Relaxed point defects in TiTaC2 (R-3m)

Each is one defect in a periodic cell, named by the atoms that it adds and removes. Nearby atoms may have rearranged, and its site needn't be the most stable one. Unless it was free, the lattice is the bulk crystal's, which may come from another functional.

One interstitial H atom (C6HTa3Ti3), relaxed in r2SCAN with the lattice free:
13
Lattice="4.7114 2.7316 -0.0048 0 3.6331 5.0687 -4.7114 -8.1949 0.0145" pbc="T T T"
H 0.041 -1.8 0.183
C 1.615 0.918 1.248
C -1.533 -4.545 1.257
C 0.041 -1.81 1.307
Ta -3.075 -3.612 2.527
Ta 3.157 1.852 2.517
Ta 0.041 1.793 2.566
C -1.519 -2.723 3.818
C 0.041 0.013 3.814
C 1.601 2.74 3.808
Ti 0.041 -1.681 5.029
Ti -2.996 -1.89 5.064
Ti 3.078 3.573 5.054
